Relaxed point defects in YAl3N4 (Cm)

Each is one defect in a periodic cell, named by the atoms that it adds and removes. Nearby atoms may have rearranged, and its site needn't be the most stable one. Unless it was free, the lattice is the bulk crystal's, which may come from another functional.

One interstitial Pd atom (Al24N32PdY8), relaxed in r2SCAN with the lattice free:
65
Lattice="2.6701 -6.5394 -5.0091 -2.7733 -6.563 4.9846 -1.3482 -0.0455 -20.1486" pbc="T T T"
N 0.094 -6.663 -21.686
Y -1.327 -9.915 -20.167
N -1.488 -11.568 -18.854
N -1.312 -8.201 -18.883
N -1.166 -5.011 -18.907
N -1.267 -1.787 -18.852
N 1.577 -6.654 -18.615
Al 0.412 -8.271 -18.147
Al 0.551 -5.01 -18.098
Al -2.683 -5.001 -17.774
N -2.591 -3.384 -16.867
N -2.584 -6.608 -16.847
N -2.653 -9.875 -16.721
N -0.065 -8.296 -16.253
N -0.023 -5.016 -16.252
Al -0.994 -3.374 -15.825
Al -1 -9.902 -15.699
Al -1.008 -6.632 -15.749
Y -4.015 -6.66 -15.175
N -1.751 -3.356 -14.054
N -1.69 -6.668 -13.955
N -1.189 -9.902 -13.652
Al -2.294 -8.286 -13.151
Al -2.477 -5.115 -13.116
Pd -0.235 -4.22 -13.02
Al 1.511 -6.586 -12.246
N 0.911 -8.226 -11.6
N 1.075 -4.916 -11.522
N -2.783 -8.305 -11.251
N -2.848 -5.051 -11.197
Al -3.704 -6.686 -10.668
Y -0.803 -8.171 -10.179
Y -0.789 -4.894 -10.244
Y -0.731 -1.63 -10.221
Y -0.871 -11.423 -10.092
N -0.291 -9.756 -8.825
N -0.497 -6.514 -8.817
N -0.484 -3.27 -8.822
Al 1.22 -6.543 -7.994
Al -1.993 -3.292 -7.667
Al -1.983 -6.527 -7.642
Al -1.131 -9.68 -7.204
N -1.867 -4.898 -6.616
N -1.707 -8.05 -6.527
N 0.538 -9.786 -6.164
N 0.766 -6.502 -6.116
N 0.756 -3.305 -6.115
Al -0.176 -4.909 -5.626
Al -0.162 -8.007 -5.463
Al -0.167 -1.781 -5.508
Al -0.224 -11.471 -5.433
N -3.082 -6.579 -3.849
N -0.502 -11.476 -3.56
N -0.383 -1.641 -3.55
N -0.459 -8.181 -3.539
N -0.428 -4.935 -3.528
Al -1.394 -6.554 -3.079
Al -1.292 -3.277 -3.068
Al -1.541 -9.831 -3.003
Al 1.308 -8.223 -2.586
Al 1.29 -4.95 -2.522
N -2.196 -6.61 -1.2
Y -0.195 -6.587 -0.091
Y -0.132 -3.314 -0.061
Al -1.392 -8.201 2.407
